Relaxed structures from a DFT study of these cases:
- the reaction InCl3(N2H4)* + N2H4(g) → InCl3(N2H4)2* at a top In atom (originally bonded to 5 O) on bare bixbyite In2O3(111)
- the reaction InCl3(N2H4)2* + 3 H* (on O) → In vacancy holding 3 H + InCl3(N2H4)2(g) at a top In atom (originally bonded to 5 O) on bare bixbyite In2O3(111)
- the reaction In* + 3 HCl(g) + 2 N2H4(g) → In vacancy holding 3 H + InCl3(N2H4)2(g) at a top In atom (originally bonded to 5 O) on bare bixbyite In2O3(111)
- the etch reaction 1/2 In2O3(s) + 3 HCl(g) + 2 N2H4(g) → InCl3(N2H4)2(g) + 1.5 H2O(g) of bulk In2O3 (Ia-3)
- a top In atom (originally bonded to 5 O) carrying 3 Cl and 1 N2H4 (the surface has 3 H on its O atoms) on bare bixbyite In2O3(111)
- a top In atom (originally bonded to 5 O) carrying 3 Cl and 2 N2H4 (the surface has 3 H on its O atoms) on bare bixbyite In2O3(111)

They can include metastable forms and reference structures, such as a clean host or a free molecule. Learned potentials proposed many of the starting structures, and made any amorphous part.

A slab (3 Cl, 11 H, 48 In, 4 N and 72 O atoms), relaxed in r2SCAN+rVV10 with the first 40 atoms held:
138
Lattice="14.3236 0 0 -7.1618 12.4046 0 0 0 27.5" pbc="T T F"
O -0.072 6.263 6
O 1.769 9.211 6
O -1.705 9.331 6
O 3.417 6.011 6.369
O -3.668 6.436 6.37
O 0.243 12.359 6.369
O 10.505 0.03 6.508
O 8.788 2.981 6.468
O 1.933 3.287 6.508
O 5.347 3.3 6.468
O 7.343 6.12 6.468
O 9.039 9.083 6.508
In -0.003 8.268 6.784
In 6.966 1.944 6.857
In 9.152 5.06 6.857
In 5.36 5.396 6.857
In -1.804 5.543 6.966
In 3.259 8.071 6.965
In -1.463 11.191 6.966
In 10.611 2.016 7.104
In 3.6 2.203 7.105
In 1.517 5.307 7.093
In 7.267 8.181 7.105
In -3.327 8.433 7.094
In 1.802 11.065 7.093
In 0.326 2.225 7.333
In -5.4 11.005 7.333
In 5.066 11.575 7.333
O 1.904 0.682 7.372
O 12.775 1.308 7.37
O 6.798 10.41 7.373
O 5.116 0.781 7.595
O 11.085 4.04 7.595
O 5.277 7.579 7.595
O -0.346 4.232 7.854
O 3.665 9.989 7.854
O -3.326 10.585 7.854
O 1.596 7.308 8.069
O -1.633 7.364 8.07
O 0.03 10.133 8.069
O 7.194 2.21 8.981
O 5.468 5.024 8.981
O 8.817 5.159 8.958
O 10.511 1.823 9.225
O 3.526 2.379 9.239
O 7.485 8.198 9.234
O 1.913 4.871 9.316
O 1.976 11.647 9.348
O -3.905 8.311 9.378
O 0.315 1.989 9.463
O -5.587 11.154 9.472
O 5.28 11.682 9.464
In 10.539 3.997 9.749
In 2.052 0.849 9.849
In 5.36 1.247 9.751
In 12.583 1.365 9.811
In 5.575 7.122 9.784
In 6.856 10.222 9.823
In 0 4.137 9.972
In 7.192 4.159 9.989
In -3.584 10.345 9.981
In 3.579 10.337 9.973
In 1.734 6.906 10.123
In -2.039 7.445 10.119
In 0.314 10.444 10.101
In 8.726 1.144 10.18
In 3.767 4.299 10.169
In 8.977 6.991 10.181
O -0.331 6.268 10.485
O 1.871 9.012 10.467
O -1.567 9.543 10.502
O -1.943 3.394 10.565
O 5.194 9.043 10.58
O -3.244 12.38 10.609
O 6.841 0.043 10.736
O 10.847 5.894 10.709
O 3.783 6.463 10.734
O 5.603 3.058 11.047
O 8.875 3.225 11.003
O 7.114 6.082 11
O 1.663 0.958 11.896
O 12.739 0.956 11.854
O 7.151 10.548 11.867
H 5.368 3.132 11.985
O 0.295 4.017 12.084
O -3.833 10.126 12.119
O 3.496 10.663 12.095
O 3.214 4.145 12.154
O 9.107 0.678 12.277
O 9.227 7.514 12.34
O 1.49 6.982 12.481
In -0.329 6.015 12.641
O -1.911 7.59 12.603
In 2.115 9.066 12.606
In -1.772 9.67 12.633
O 0.365 10.226 12.633
In -1.508 2.955 12.845
In 10.742 6.089 12.838
In -0.008 12.372 12.846
In 3.504 6.097 12.938
In 5.346 9.559 12.861
In -3.855 12.275 12.865
In 11.094 0.167 12.963
In 8.627 9.502 12.978
In 0.007 0.006 13.108
In 1.825 2.841 13.051
In 9.087 2.889 13.09
In 7.418 6.387 13.083
O -1.953 4.969 13.446
O 3.805 8.163 13.393
O 8.997 4.982 13.47
O 5.53 5.55 13.5
O -1.869 11.61 13.498
O 10.961 2.215 13.613
O 6.957 8.354 13.606
O 7.298 1.911 13.7
O 5.418 11.435 13.922
O 3.321 1.665 13.995
O 0.04 1.977 13.957
O -5.47 11.339 13.991
H 5.508 4.883 14.214
H 6.675 2.309 14.349
Cl 2.172 4.821 14.944
H 0.724 1.819 15.543
H -4.649 11.492 15.647
H -2.349 11.969 15.633
Cl 5.65 3.382 15.726
In 3.515 2.113 16.019
N 1.3 1.818 16.411
N -2.965 12.346 16.36
N -4.163 11.558 16.554
H 1.247 0.877 16.802
H -3.902 10.615 16.83
H 0.553 3.586 16.876
H -2.477 12.393 17.249
N 0.627 2.692 17.355
H 1.304 2.845 18.102
Cl 3.699 2.473 18.418

A slab (3 Cl, 11 H, 48 In, 4 N and 72 O atoms), relaxed in r2SCAN+rVV10 with the first 40 atoms held:
138
Lattice="14.3236 0 0 -7.1618 12.4046 0 0 0 27.5" pbc="T T F"
O -0.072 6.263 6
O 1.769 9.211 6
O -1.705 9.331 6
O 3.417 6.011 6.369
O -3.668 6.436 6.37
O 0.243 12.359 6.369
O 10.505 0.03 6.508
O 8.788 2.981 6.468
O 1.933 3.287 6.508
O 5.347 3.3 6.468
O 7.343 6.12 6.468
O 9.039 9.083 6.508
In -0.003 8.268 6.784
In 6.966 1.944 6.857
In 9.152 5.06 6.857
In 5.36 5.396 6.857
In -1.804 5.543 6.966
In 3.259 8.071 6.965
In -1.463 11.191 6.966
In 10.611 2.016 7.104
In 3.6 2.203 7.105
In 1.517 5.307 7.093
In 7.267 8.181 7.105
In -3.327 8.433 7.094
In 1.802 11.065 7.093
In 0.326 2.225 7.333
In -5.4 11.005 7.333
In 5.066 11.575 7.333
O 1.904 0.682 7.372
O 12.775 1.308 7.37
O 6.798 10.41 7.373
O 5.116 0.781 7.595
O 11.085 4.04 7.595
O 5.277 7.579 7.595
O -0.346 4.232 7.854
O 3.665 9.989 7.854
O -3.326 10.585 7.854
O 1.596 7.308 8.069
O -1.633 7.364 8.07
O 0.03 10.133 8.069
O 7.194 2.213 8.972
O 5.468 5.02 8.983
O 8.813 5.162 8.954
O 10.515 1.824 9.221
O 3.524 2.385 9.244
O 7.492 8.202 9.225
O 1.913 4.868 9.324
O 1.977 11.641 9.333
O -3.907 8.309 9.372
O 0.312 1.992 9.464
O -5.595 11.165 9.471
O 5.279 11.688 9.469
In 5.361 1.247 9.752
In 12.578 1.369 9.796
In 10.514 3.993 9.753
In 5.588 7.123 9.771
In 6.851 10.214 9.798
In 2.048 0.855 9.852
In 0.006 4.134 9.977
In 7.195 4.153 9.996
In -3.59 10.345 9.979
In 3.571 10.333 9.972
In 1.73 6.909 10.117
In -2.039 7.444 10.125
In 0.307 10.456 10.11
In 8.724 1.142 10.172
In 3.779 4.303 10.178
In 8.98 6.991 10.177
O -0.322 6.255 10.499
O 1.862 9.005 10.477
O -1.578 9.544 10.491
O -1.952 3.404 10.552
O 5.196 9.041 10.567
O -3.267 12.39 10.613
O 6.832 0.047 10.721
O 10.848 5.889 10.708
O 3.782 6.492 10.704
O 8.864 3.222 11.011
O 7.12 6.092 10.986
O 5.581 3.069 11.051
O 7.157 10.523 11.842
O 1.627 0.992 11.912
O 12.765 0.996 11.86
H 5.532 3.036 12.021
O 0.245 3.963 12.12
O 3.132 4.248 12.139
O -3.852 10.124 12.109
O 3.523 10.646 12.092
O 9.156 0.632 12.205
O 9.224 7.517 12.336
O 1.487 6.979 12.537
In -0.338 6.018 12.649
O -1.915 7.589 12.576
In 2.096 9.09 12.615
In -1.772 9.673 12.624
O 0.362 10.254 12.601
In -1.614 2.999 12.785
In 10.717 6.076 12.837
In 7.156 0.025 12.859
In 11.086 0.178 12.943
In 3.537 6.163 12.878
In 5.345 9.556 12.851
In -3.833 12.278 12.858
In 1.854 2.87 13.035
In 8.634 9.5 12.986
In 7.162 12.364 13.013
In 8.948 2.829 13.14
In 7.424 6.385 13.075
O 5.523 5.559 13.405
O 3.79 8.19 13.413
O -1.962 4.988 13.465
O 8.984 4.974 13.457
O -1.884 11.589 13.462
O 10.916 2.233 13.589
O 6.958 8.364 13.608
O 7.223 1.873 13.75
O 3.427 1.737 13.869
O 5.43 11.456 13.901
O -0.007 1.949 14.002
O -5.485 11.376 13.971
H 5.5 5.006 14.223
H 0.111 1.873 14.991
H 6.207 1.388 15.149
Cl 2.089 4.465 15.084
H 1.838 0.006 15.488
H -1.697 12.392 15.553
In 3.816 2.301 15.831
N 5.609 0.942 15.88
Cl 5.577 4.065 15.969
N 2.015 0.675 16.256
N 0.78 1.36 16.556
H 0.146 0.733 17.046
H 2.333 0.163 17.076
N 6.401 0.897 17.101
H 6.908 1.779 17.106
H 1.025 2.109 17.203
H 5.737 0.997 17.868
Cl 3.403 2.491 18.226

A slab (3 Cl, 11 H, 48 In, 4 N and 72 O atoms), relaxed in r2SCAN+rVV10 with the first 40 atoms held:
138
Lattice="14.3236 0 0 -7.1618 12.4046 0 0 0 27.5" pbc="T T F"
O -0.072 6.263 6
O 1.769 9.211 6
O -1.705 9.331 6
O 3.417 6.011 6.369
O -3.668 6.436 6.37
O 0.243 12.359 6.369
O 10.505 0.03 6.508
O 8.788 2.981 6.468
O 1.933 3.287 6.508
O 5.347 3.3 6.468
O 7.343 6.12 6.468
O 9.039 9.083 6.508
In -0.003 8.268 6.784
In 6.966 1.944 6.857
In 9.152 5.06 6.857
In 5.36 5.396 6.857
In -1.804 5.543 6.966
In 3.259 8.071 6.965
In -1.463 11.191 6.966
In 10.611 2.016 7.104
In 3.6 2.203 7.105
In 1.517 5.307 7.093
In 7.267 8.181 7.105
In -3.327 8.433 7.094
In 1.802 11.065 7.093
In 0.326 2.225 7.333
In -5.4 11.005 7.333
In 5.066 11.575 7.333
O 1.904 0.682 7.372
O 12.775 1.308 7.37
O 6.798 10.41 7.373
O 5.116 0.781 7.595
O 11.085 4.04 7.595
O 5.277 7.579 7.595
O -0.346 4.232 7.854
O 3.665 9.989 7.854
O -3.326 10.585 7.854
O 1.596 7.308 8.069
O -1.633 7.364 8.07
O 0.03 10.133 8.069
O 7.238 2.188 8.949
O 8.773 5.147 8.944
O 5.434 5.057 8.976
O 10.524 1.808 9.221
O 3.486 2.381 9.247
O 7.477 8.208 9.235
O 1.963 4.841 9.397
O -3.922 8.296 9.355
O 1.968 11.624 9.361
O 0.302 1.987 9.465
O -5.587 11.144 9.475
O 5.28 11.678 9.474
In 10.521 3.988 9.732
In 2.05 0.84 9.79
In 5.375 1.326 9.794
In 12.575 1.363 9.83
In 5.583 7.119 9.764
In 6.851 10.221 9.827
In 0.001 4.141 9.961
In 7.131 4.128 9.989
In -3.567 10.325 9.96
In 3.569 10.33 9.981
In 1.751 6.892 10.103
In -2.049 7.44 10.118
In 0.287 10.438 10.124
In 8.725 1.137 10.155
In 8.964 6.968 10.152
In 3.826 4.237 10.316
O -0.29 6.273 10.453
O 1.886 8.977 10.49
O -1.6 9.551 10.502
O -1.945 3.403 10.568
O 5.188 9.035 10.6
O -3.246 12.378 10.582
O 10.816 5.87 10.682
O 6.84 0.065 10.751
O 3.794 6.45 10.754
O 8.878 3.241 10.961
O 7.099 6.085 10.999
O 5.564 3.092 11.059
O 1.638 0.958 11.856
O 12.712 0.973 11.886
O 7.149 10.568 11.88
O 0.272 4.05 12.086
O -3.82 10.114 12.109
O 3.475 10.685 12.109
O 9.138 0.739 12.253
O 9.215 7.53 12.321
O 3.15 4.253 12.416
O -1.954 7.523 12.392
O 0.295 10.226 12.482
H 6.478 2.564 12.575
In -0.368 6.051 12.597
O 1.477 6.999 12.637
In 2.063 9.119 12.635
In -1.788 9.607 12.689
In -3.86 12.233 12.707
In 10.725 6.081 12.81
In 7.225 0.002 12.861
In -1.546 2.976 12.856
In 3.559 6.268 12.865
In 5.342 9.605 12.858
In 11.06 0.19 13.012
In 1.731 2.797 12.967
In 9.051 2.903 13.029
In 8.631 9.507 12.972
In 14.305 0.026 13.131
In 7.423 6.416 13.06
H 4.181 2.324 13.203
O 7.014 2.181 13.317
H 5.485 4.644 13.274
O 3.788 8.249 13.448
O -1.961 4.985 13.457
O 8.975 4.996 13.462
O -1.894 11.706 13.528
O 10.923 2.256 13.639
O 5.509 5.57 13.561
O 6.945 8.372 13.614
O 3.551 1.775 13.7
O -5.434 11.392 13.946
O 5.41 11.459 13.942
O 0.061 2.009 13.95
H 4.709 1.759 15.128
Cl -2.012 9.058 15.191
Cl 0.862 11.924 15.211
H -4.619 11.609 15.447
H 6.269 1.887 15.681
In -1.759 11.596 15.705
N 5.358 1.471 15.871
N -3.957 11.692 16.252
H 3.055 0.209 16.663
H -4.435 9.839 16.77
N 4.783 1.848 17.134
H 4.933 2.838 17.294
N -4.403 10.733 17.251
H 5.277 1.327 17.855
H -3.631 10.649 17.913
Cl -1.192 11.287 18.03

A slab (3 Cl, 11 H, 48 In, 4 N and 72 O atoms), relaxed in r2SCAN+rVV10 with the first 40 atoms held:
138
Lattice="14.3236 0 0 -7.1618 12.4046 0 0 0 27.5" pbc="T T F"
O -0.072 6.263 6
O 1.769 9.211 6
O -1.705 9.331 6
O 3.417 6.011 6.369
O -3.668 6.436 6.37
O 0.243 12.359 6.369
O 10.505 0.03 6.508
O 8.788 2.981 6.468
O 1.933 3.287 6.508
O 5.347 3.3 6.468
O 7.343 6.12 6.468
O 9.039 9.083 6.508
In -0.003 8.268 6.784
In 6.966 1.944 6.857
In 9.152 5.06 6.857
In 5.36 5.396 6.857
In -1.804 5.543 6.966
In 3.259 8.071 6.965
In -1.463 11.191 6.966
In 10.611 2.016 7.104
In 3.6 2.203 7.105
In 1.517 5.307 7.093
In 7.267 8.181 7.105
In -3.327 8.433 7.094
In 1.802 11.065 7.093
In 0.326 2.225 7.333
In -5.4 11.005 7.333
In 5.066 11.575 7.333
O 1.904 0.682 7.372
O 12.775 1.308 7.37
O 6.798 10.41 7.373
O 5.116 0.781 7.595
O 11.085 4.04 7.595
O 5.277 7.579 7.595
O -0.346 4.232 7.854
O 3.665 9.989 7.854
O -3.326 10.585 7.854
O 1.596 7.308 8.069
O -1.633 7.364 8.07
O 0.03 10.133 8.069
O 7.255 2.205 8.927
O 5.426 5.061 8.974
O 8.799 5.144 8.954
O 10.532 1.807 9.228
O 3.47 2.391 9.242
O 7.465 8.198 9.239
O 1.962 4.867 9.409
O -3.932 8.296 9.355
O 1.983 11.637 9.36
O 0.306 1.988 9.474
O -5.601 11.15 9.471
O 5.27 11.669 9.471
In 10.537 3.989 9.742
In 2.054 0.843 9.84
In 5.346 1.334 9.77
In 12.585 1.356 9.824
In 5.566 7.094 9.774
In 6.845 10.214 9.792
In 0.017 4.146 9.981
In 7.139 4.119 9.966
In -3.587 10.346 9.957
In 3.556 10.321 9.968
In 8.716 1.141 10.146
In 1.758 6.906 10.135
In -2.056 7.44 10.108
In 0.298 10.437 10.107
In 8.966 6.969 10.151
In 3.827 4.227 10.336
O -1.612 9.525 10.447
O -0.329 6.277 10.48
O 1.904 8.995 10.499
O 6.831 0.084 10.647
O -1.935 3.392 10.584
O 5.17 9.017 10.584
O -3.256 12.381 10.6
O 10.835 5.887 10.71
O 3.813 6.439 10.84
O 5.597 3.086 11.024
O 8.893 3.211 10.962
O 7.113 6.069 10.985
O 7.104 10.555 11.849
O 1.641 0.945 11.9
O 12.695 0.931 11.88
O 0.29 4.059 12.117
O -3.862 10.088 12.085
O 3.49 10.644 12.116
O 9.042 0.676 12.341
O 9.203 7.51 12.345
O 3.161 4.161 12.374
O 0.283 10.316 12.364
H 6.412 2.571 12.535
O 1.488 7.05 12.49
In -0.347 6.062 12.627
O -1.926 7.6 12.581
In -1.788 9.679 12.586
In 2.016 9.15 12.689
In 7.041 0.042 12.752
In -1.546 2.973 12.846
In 10.731 6.089 12.835
In 5.338 9.589 12.751
In -3.886 12.201 12.842
In 8.603 9.498 12.946
In 11.039 0.175 12.97
In 1.748 2.776 13.042
In 9.012 2.879 13.03
In 3.462 6.151 12.955
In 7.437 6.365 13.034
In 14.312 0.016 13.133
O 6.953 2.179 13.277
H 5.504 4.61 13.434
O -1.961 4.988 13.449
O -1.906 11.619 13.413
O 8.984 4.966 13.454
O 10.901 2.228 13.607
O 5.531 5.564 13.606
O 3.829 8.226 13.614
O 6.892 8.338 13.559
O 0.006 1.993 13.946
O -5.519 11.319 13.944
O 3.329 1.629 13.965
H 4.176 2.086 14.009
O 5.378 11.421 13.965
Cl 1.479 9.646 15.158
Cl 2.512 5.812 15.31
H 6.857 8.009 15.366
H 5.438 6.24 15.451
H 5.022 10.685 15.469
In 3.555 8.206 15.788
N 5.399 6.962 16.178
N 6.74 7.532 16.269
N 4.531 10.219 16.27
H 3.73 10.812 16.494
H 6.655 8.297 16.939
H 5.218 6.473 17.052
N 5.424 10.1 17.397
H 5.705 11.03 17.693
Cl 2.933 8.098 18.128
H 4.872 9.685 18.146

A slab (3 Cl, 11 H, 48 In, 4 N and 72 O atoms), relaxed in r2SCAN+rVV10 with the first 40 atoms held:
138
Lattice="14.3236 0 0 -7.1618 12.4046 0 0 0 27.5" pbc="T T F"
O -0.072 6.263 6
O 1.769 9.211 6
O -1.705 9.331 6
O 3.417 6.011 6.369
O -3.668 6.436 6.37
O 0.243 12.359 6.369
O 10.505 0.03 6.508
O 8.788 2.981 6.468
O 1.933 3.287 6.508
O 5.347 3.3 6.468
O 7.343 6.12 6.468
O 9.039 9.083 6.508
In -0.003 8.268 6.784
In 6.966 1.944 6.857
In 9.152 5.06 6.857
In 5.36 5.396 6.857
In -1.804 5.543 6.966
In 3.259 8.071 6.965
In -1.463 11.191 6.966
In 10.611 2.016 7.104
In 3.6 2.203 7.105
In 1.517 5.307 7.093
In 7.267 8.181 7.105
In -3.327 8.433 7.094
In 1.802 11.065 7.093
In 0.326 2.225 7.333
In -5.4 11.005 7.333
In 5.066 11.575 7.333
O 1.904 0.682 7.372
O 12.775 1.308 7.37
O 6.798 10.41 7.373
O 5.116 0.781 7.595
O 11.085 4.04 7.595
O 5.277 7.579 7.595
O -0.346 4.232 7.854
O 3.665 9.989 7.854
O -3.326 10.585 7.854
O 1.596 7.308 8.069
O -1.633 7.364 8.07
O 0.03 10.133 8.069
O 7.249 2.19 8.941
O 5.431 5.049 8.97
O 8.801 5.135 8.954
O 10.532 1.806 9.231
O 3.471 2.389 9.244
O 7.476 8.201 9.23
O 1.971 11.645 9.347
O 1.945 4.864 9.418
O -3.927 8.295 9.358
O 0.297 1.996 9.482
O -5.6 11.155 9.466
O 5.288 11.674 9.465
In 10.532 3.984 9.744
In 2.047 0.848 9.836
In 5.35 1.329 9.784
In 5.578 7.088 9.764
In 6.853 10.211 9.784
In 12.58 1.352 9.855
In 3.57 10.344 9.939
In 7.139 4.114 9.976
In -0.001 4.161 10.002
In -3.597 10.347 9.954
In 1.751 6.905 10.141
In 8.968 6.968 10.148
In -2.053 7.43 10.108
In 0.285 10.444 10.1
In 8.721 1.136 10.167
In 3.82 4.23 10.331
O 1.894 9.017 10.448
O -0.332 6.295 10.536
O -1.616 9.52 10.452
O -1.944 3.393 10.596
O 5.178 9.012 10.571
O -3.261 12.383 10.604
O 6.827 0.059 10.68
O 10.831 5.891 10.711
O 3.818 6.442 10.807
O 5.587 3.091 11.039
O 8.89 3.209 10.977
O 7.13 6.079 10.969
O 7.122 10.548 11.84
O 1.622 0.935 11.896
O 12.658 0.925 11.915
O 3.533 10.67 12.045
O 0.262 4.078 12.148
O -3.889 10.095 12.079
O 9.046 0.659 12.336
O 3.125 4.183 12.374
O 9.188 7.518 12.357
O 0.269 10.247 12.437
O 1.552 7.068 12.469
H 6.414 2.538 12.57
In 2.06 9.191 12.588
In -1.833 9.676 12.575
In -0.334 6.085 12.721
O -1.946 7.604 12.654
In 5.354 9.61 12.718
In 7.068 0.008 12.791
In 10.71 6.078 12.834
In -3.895 12.205 12.839
In -1.58 2.967 12.861
In 3.505 6.169 12.928
In 1.726 2.77 13.015
In 9.005 2.873 13.049
In 7.416 6.382 13.036
In 8.588 9.494 12.975
In 14.292 0.015 13.148
In 11.011 0.139 13.07
H 5.505 4.602 13.159
O 6.962 2.144 13.302
O 5.531 5.532 13.435
O -1.911 11.607 13.418
O -2.009 4.968 13.471
O 8.961 4.969 13.463
O 3.769 8.274 13.577
O 6.867 8.344 13.624
O 10.877 2.211 13.653
O 3.317 1.64 13.948
O -0.003 1.999 13.955
H 4.159 2.106 13.998
O -5.523 11.324 13.956
O 5.397 11.385 13.982
H 0.125 8.574 14.728
N 0.104 6.585 15.016
Cl 2.151 10.681 14.977
N 0.631 7.898 15.296
H 0.806 5.931 15.366
H 5.969 8.747 15.432
Cl 3.163 5.857 15.531
H -0.77 6.415 15.51
H 5.261 10.224 15.481
In 3.248 8.405 15.64
N 5.286 9.301 15.963
H 0.478 8.145 16.274
N 5.742 9.397 17.33
H 6.275 10.257 17.421
Cl 2.524 8.543 17.91
H 4.916 9.485 17.916

A molecule (3 Cl, 8 H, 1 In and 4 N atoms), relaxed in r2SCAN+rVV10:
16
pbc="F F F"
In -0.271 0.129 0.052
Cl 1.868 -0.881 -0.373
Cl -1.634 -0.807 1.778
Cl -0.91 2.01 -1.276
N 0.759 1.564 1.52
N 1.802 2.398 0.928
H 1.193 1.056 2.287
H 0.094 2.198 1.955
H 1.339 2.853 0.142
H 2.435 1.73 0.49
N -1.203 -1.354 -1.433
N -1.035 -2.761 -1.076
H -2.202 -1.201 -1.544
H -0.806 -1.241 -2.362
H -0.028 -2.87 -0.962
H -1.4 -2.821 -0.126
